Relaxed structures: Fm-3m TbN(100) on F-43m GaAs(100)

5 cells of TbN(100) on 4 of GaAs(100), with [031] along [01-1]; the film is strained by +2.8% and +2.8% in the plane and −1.1% along its normal. The learned potential PET-MAD placed the film on the substrate, for up to three pairs of terminations. DFT then relaxed up to 6 Å on each side of the interface, with the rest of the substrate held and the rest of the film rigid, and the same atoms of each slab alone.

The interface (32 As, 32 Ga, 45 N and 45 Tb atoms), relaxed in r2SCAN+rVV10:
154
Lattice="0 7.9899 0 -7.9899 0 0 0 0 56" pbc="T T F"
Ga 0.001 -0.001 6.907
Ga -3.994 3.994 6.907
As -3.998 1.708 7.001
As -0.006 2.286 7.002
As -0.003 5.703 7.001
As -4.001 6.281 7.002
Ga -5.996 1.995 8.509
Ga -2.002 1.996 8.508
Ga -5.997 5.991 8.508
Ga -2.001 5.99 8.509
As -5.991 3.991 9.955
As -2 3.992 9.957
As -5.995 7.987 9.957
As -1.996 7.986 9.955
Ga -3.995 0 11.364
Ga 0 0 11.364
Ga -3.995 3.995 11.364
Ga 0 3.995 11.364
As -3.995 1.998 12.777
As 0 1.998 12.777
As -3.995 5.992 12.777
As 0 5.992 12.777
Ga -5.992 1.998 14.189
Ga -1.998 1.998 14.189
Ga -5.992 5.992 14.189
Ga -1.998 5.992 14.189
As -5.992 0 15.601
As -1.998 0 15.601
As -5.992 3.995 15.601
As -1.998 3.995 15.601
Ga -3.995 0 17.014
Ga 0 0 17.014
Ga -3.995 3.995 17.014
Ga 0 3.995 17.014
As -3.995 1.998 18.426
As 0 1.998 18.426
As -3.995 5.992 18.426
As 0 5.992 18.426
Ga -5.992 1.998 19.839
Ga -1.998 1.998 19.839
Ga -5.992 5.992 19.839
Ga -1.998 5.992 19.839
As -5.992 0 21.251
As -1.998 0 21.251
As -5.992 3.995 21.251
As -1.998 3.995 21.251
Ga -7.977 4.034 22.667
Ga -3.998 4.039 22.67
Ga -7.988 7.948 22.671
Ga -4.009 7.955 22.666
As -7.968 1.999 23.99
As -4.022 1.999 23.989
As -7.949 5.988 24.182
As -4.037 6.001 24.178
Ga -2 2.002 25.323
Ga -5.995 1.998 25.417
Ga -2 6 25.552
Ga -5.991 5.992 25.742
As -1.657 0.108 26.87
As -2.347 3.902 26.866
As -6 0.193 27.097
As -5.994 3.8 27.099
Ga -3.734 0.857 27.832
Ga -0.278 3.152 27.834
N -3.66 1.262 29.741
N -0.361 2.754 29.742
Tb -1.149 0.275 29.794
Tb -6.011 1.998 29.754
Tb -2.881 3.74 29.788
Tb -7.551 5.313 29.903
Tb -4.458 6.694 29.904
N -5.124 4.523 30.036
N -2.016 6.004 29.98
N -6.895 7.494 30.037
N -1.243 0.447 32.215
Tb -3.578 1.21 32.202
N -6.008 2.007 32.177
Tb -0.449 2.805 32.201
N -2.785 3.57 32.213
N -7.615 5.148 32.227
N -4.401 6.859 32.229
Tb -5.239 4.348 32.27
Tb -2.013 6.002 32.259
Tb -6.776 7.655 32.272
Tb -1.214 0.41 34.667
N -3.611 1.209 34.667
Tb -6.008 2.008 34.667
N -0.415 2.807 34.667
Tb -2.812 3.606 34.667
N -5.209 4.405 34.667
Tb -7.606 5.204 34.667
N -2.013 6.003 34.667
Tb -4.41 6.802 34.667
N -6.807 7.601 34.667
N -1.214 0.41 37.098
Tb -3.611 1.209 37.098
N -6.008 2.008 37.098
Tb -0.415 2.807 37.098
N -2.812 3.606 37.098
Tb -5.209 4.405 37.098
N -7.606 5.204 37.098
Tb -2.013 6.003 37.098
N -4.41 6.802 37.098
Tb -6.807 7.601 37.098
Tb -1.214 0.41 39.529
N -3.611 1.209 39.529
Tb -6.008 2.008 39.529
N -0.415 2.807 39.529
Tb -2.812 3.606 39.529
N -5.209 4.405 39.529
Tb -7.606 5.204 39.529
N -2.013 6.003 39.529
Tb -4.41 6.802 39.529
N -6.807 7.601 39.529
N -1.214 0.41 41.96
Tb -3.611 1.209 41.96
N -6.008 2.008 41.96
Tb -0.415 2.807 41.96
N -2.812 3.606 41.96
Tb -5.209 4.405 41.96
N -7.606 5.204 41.96
Tb -2.013 6.003 41.96
N -4.41 6.802 41.96
Tb -6.807 7.601 41.96
Tb -1.214 0.41 44.391
N -3.611 1.209 44.391
Tb -6.008 2.008 44.391
N -0.415 2.807 44.391
Tb -2.812 3.606 44.391
N -5.209 4.405 44.391
Tb -7.606 5.204 44.391
N -2.013 6.003 44.391
Tb -4.41 6.802 44.391
N -6.807 7.601 44.391
N -1.217 0.409 46.825
Tb -3.609 1.207 46.809
N -6.011 2.007 46.825
Tb -0.413 2.805 46.809
N -2.815 3.605 46.825
Tb -5.207 4.403 46.809
N -7.609 5.203 46.825
Tb -2.011 6.001 46.809
N -4.413 6.801 46.825
Tb -6.805 7.599 46.809
Tb -1.214 0.405 49.139
N -3.618 1.206 49.115
Tb -6.007 2.003 49.139
N -0.422 2.804 49.115
Tb -2.812 3.601 49.139
N -5.216 4.402 49.115
Tb -7.605 5.199 49.139
N -2.02 6 49.115
Tb -4.41 6.797 49.139
N -6.814 7.598 49.115

The strained slab of Fm-3m TbN(100) alone (45 N and 45 Tb atoms), relaxed in r2SCAN+rVV10:
90
Lattice="0 7.9899 0 -7.9899 0 0 0 0 33.6" pbc="T T F"
Tb -1.215 0.415 7.151
N -3.621 1.224 7.194
Tb -6.011 2.012 7.151
N -0.424 2.82 7.195
Tb -2.817 3.608 7.151
N -5.217 4.419 7.194
Tb -7.611 5.209 7.151
N -2.023 6.017 7.194
Tb -4.411 6.804 7.151
N -6.819 7.615 7.194
N -1.219 0.419 9.479
Tb -3.615 1.214 9.505
N -6.013 2.016 9.479
Tb -0.419 2.813 9.505
N -2.818 3.614 9.479
Tb -5.213 4.41 9.504
N -7.612 5.212 9.478
Tb -2.017 6.008 9.505
N -4.415 6.81 9.478
Tb -6.811 7.607 9.504
Tb -1.219 0.418 11.938
N -3.616 1.217 11.938
Tb -6.013 2.016 11.938
N -0.42 2.815 11.938
Tb -2.817 3.614 11.938
N -5.214 4.413 11.938
Tb -7.611 5.212 11.938
N -2.018 6.011 11.938
Tb -4.415 6.81 11.938
N -6.812 7.609 11.938
N -1.219 0.418 14.368
Tb -3.616 1.217 14.368
N -6.013 2.016 14.368
Tb -0.42 2.815 14.368
N -2.817 3.614 14.368
Tb -5.214 4.413 14.368
N -7.611 5.212 14.368
Tb -2.018 6.011 14.368
N -4.415 6.81 14.368
Tb -6.812 7.609 14.368
Tb -1.219 0.418 16.799
N -3.616 1.217 16.799
Tb -6.013 2.016 16.799
N -0.42 2.815 16.799
Tb -2.817 3.614 16.799
N -5.214 4.413 16.799
Tb -7.611 5.212 16.799
N -2.018 6.011 16.799
Tb -4.415 6.81 16.799
N -6.812 7.609 16.799
N -1.219 0.418 19.23
Tb -3.616 1.217 19.23
N -6.013 2.016 19.23
Tb -0.42 2.815 19.23
N -2.817 3.614 19.23
Tb -5.214 4.413 19.23
N -7.611 5.212 19.23
Tb -2.018 6.011 19.23
N -4.415 6.81 19.23
Tb -6.812 7.609 19.23
Tb -1.219 0.418 21.661
N -3.616 1.217 21.661
Tb -6.013 2.016 21.661
N -0.42 2.815 21.661
Tb -2.817 3.614 21.661
N -5.214 4.413 21.661
Tb -7.611 5.212 21.661
N -2.018 6.011 21.661
Tb -4.415 6.81 21.661
N -6.812 7.609 21.661
N -1.222 0.417 24.095
Tb -3.614 1.215 24.079
N -6.016 2.015 24.095
Tb -0.418 2.813 24.079
N -2.82 3.613 24.095
Tb -5.212 4.411 24.079
N -7.614 5.211 24.095
Tb -2.016 6.009 24.079
N -4.418 6.809 24.095
Tb -6.81 7.607 24.079
Tb -1.218 0.413 26.41
N -3.622 1.214 26.386
Tb -6.012 2.011 26.41
N -0.426 2.812 26.386
Tb -2.816 3.609 26.41
N -5.22 4.41 26.386
Tb -7.61 5.207 26.41
N -2.024 6.008 26.386
Tb -4.414 6.805 26.41
N -6.818 7.606 26.386

The interface (32 As, 32 Ga, 45 N and 45 Tb atoms), relaxed in r2SCAN+rVV10:
154
Lattice="0 7.9899 0 -7.9899 0 0 0 0 60.48" pbc="T T F"
As -3.993 1.977 7.889
As -7.988 5.972 7.889
Ga -5.493 1.994 9.675
Ga -2.501 1.994 9.681
Ga -6.496 5.989 9.681
Ga -1.498 5.989 9.675
As -5.992 3.991 11.002
As -1.999 3.994 11.001
As -5.993 7.989 11.001
As -1.997 7.986 11.002
Ga 0 0.022 12.434
Ga -3.995 4.017 12.434
Ga -0.001 3.974 12.433
Ga -3.996 7.969 12.433
As -3.995 1.998 13.849
As 0 1.998 13.849
As -3.995 5.992 13.849
As 0 5.992 13.849
Ga -5.992 1.998 15.261
Ga -1.998 1.998 15.261
Ga -5.992 5.992 15.261
Ga -1.998 5.992 15.261
As -5.992 0 16.674
As -1.998 0 16.674
As -5.992 3.995 16.674
As -1.998 3.995 16.674
Ga -3.995 0 18.086
Ga 0 0 18.086
Ga -3.995 3.995 18.086
Ga 0 3.995 18.086
As -3.995 1.998 19.499
As 0 1.998 19.499
As -3.995 5.992 19.499
As 0 5.992 19.499
Ga -5.992 1.998 20.911
Ga -1.998 1.998 20.911
Ga -5.992 5.992 20.911
Ga -1.998 5.992 20.911
As -5.992 0 22.323
As -1.998 0 22.323
As -5.992 3.995 22.323
As -1.998 3.995 22.323
Ga -3.995 0 23.736
Ga 0 0 23.736
Ga -3.995 3.995 23.736
Ga 0 3.995 23.736
As -3.978 1.999 25.131
As -0.022 1.999 25.146
As -3.968 6.004 25.18
As -0.009 6 25.157
Ga -5.976 2.025 26.502
Ga -2.02 1.979 26.592
Ga -6.005 6.026 26.562
Ga -1.961 6.02 26.644
As -6.022 4.003 27.932
As -6.089 0.072 27.953
As -1.936 3.972 28.039
As -1.969 0.033 28.108
Ga -4.004 4.393 29.198
Ga -4.097 7.555 29.173
Ga -7.957 0.977 29.298
Ga -7.924 3.448 29.391
As -4.346 5.969 30.881
As -6.897 2.464 31.465
Tb -7.741 0.25 33.307
Tb -4.455 1.942 33.326
N -6.986 2.815 33.323
Tb -1.438 3.589 33.289
Tb -6.104 5.257 33.261
Tb -2.864 6.801 33.294
N -2.23 1.126 33.386
N -3.709 4.222 33.422
N -0.561 5.994 33.377
N -5.455 7.56 33.433
N -1.318 3.563 35.645
N -7.758 0.393 35.671
Tb -2.114 1.165 35.701
N -4.568 1.958 35.675
Tb -6.938 2.76 35.678
Tb -3.767 4.382 35.688
N -6.136 5.149 35.654
Tb -0.541 5.933 35.7
N -2.942 6.751 35.68
Tb -5.32 7.569 35.699
Tb -7.738 0.365 38.12
N -2.145 1.164 38.12
Tb -4.542 1.963 38.12
N -6.939 2.762 38.12
Tb -1.346 3.561 38.12
N -3.743 4.36 38.12
Tb -6.14 5.159 38.12
N -0.547 5.958 38.12
Tb -2.944 6.757 38.12
N -5.341 7.556 38.12
N -7.738 0.365 40.55
Tb -2.145 1.164 40.55
N -4.542 1.963 40.55
Tb -6.939 2.762 40.55
N -1.346 3.561 40.55
Tb -3.743 4.36 40.55
N -6.14 5.159 40.55
Tb -0.547 5.958 40.55
N -2.944 6.757 40.55
Tb -5.341 7.556 40.55
Tb -7.738 0.365 42.981
N -2.145 1.164 42.981
Tb -4.542 1.963 42.981
N -6.939 2.762 42.981
Tb -1.346 3.561 42.981
N -3.743 4.36 42.981
Tb -6.14 5.159 42.981
N -0.547 5.958 42.981
Tb -2.944 6.757 42.981
N -5.341 7.556 42.981
N -7.738 0.365 45.412
Tb -2.145 1.164 45.412
N -4.542 1.963 45.412
Tb -6.939 2.762 45.412
N -1.346 3.561 45.412
Tb -3.743 4.36 45.412
N -6.14 5.159 45.412
Tb -0.547 5.958 45.412
N -2.944 6.757 45.412
Tb -5.341 7.556 45.412
Tb -7.738 0.365 47.843
N -2.145 1.164 47.843
Tb -4.542 1.963 47.843
N -6.939 2.762 47.843
Tb -1.346 3.561 47.843
N -3.743 4.36 47.843
Tb -6.14 5.159 47.843
N -0.547 5.958 47.843
Tb -2.944 6.757 47.843
N -5.341 7.556 47.843
N -7.741 0.365 50.277
Tb -2.143 1.162 50.261
N -4.545 1.963 50.277
Tb -6.937 2.76 50.261
N -1.349 3.561 50.277
Tb -3.741 4.358 50.261
N -6.143 5.159 50.277
Tb -0.545 5.956 50.261
N -2.947 6.757 50.277
Tb -5.339 7.554 50.261
Tb -7.737 0.36 52.592
N -2.151 1.161 52.568
Tb -4.541 1.958 52.592
N -6.945 2.759 52.568
Tb -1.345 3.556 52.592
N -3.749 4.357 52.568
Tb -6.139 5.154 52.592
N -0.553 5.955 52.568
Tb -2.943 6.752 52.592
N -5.347 7.553 52.568
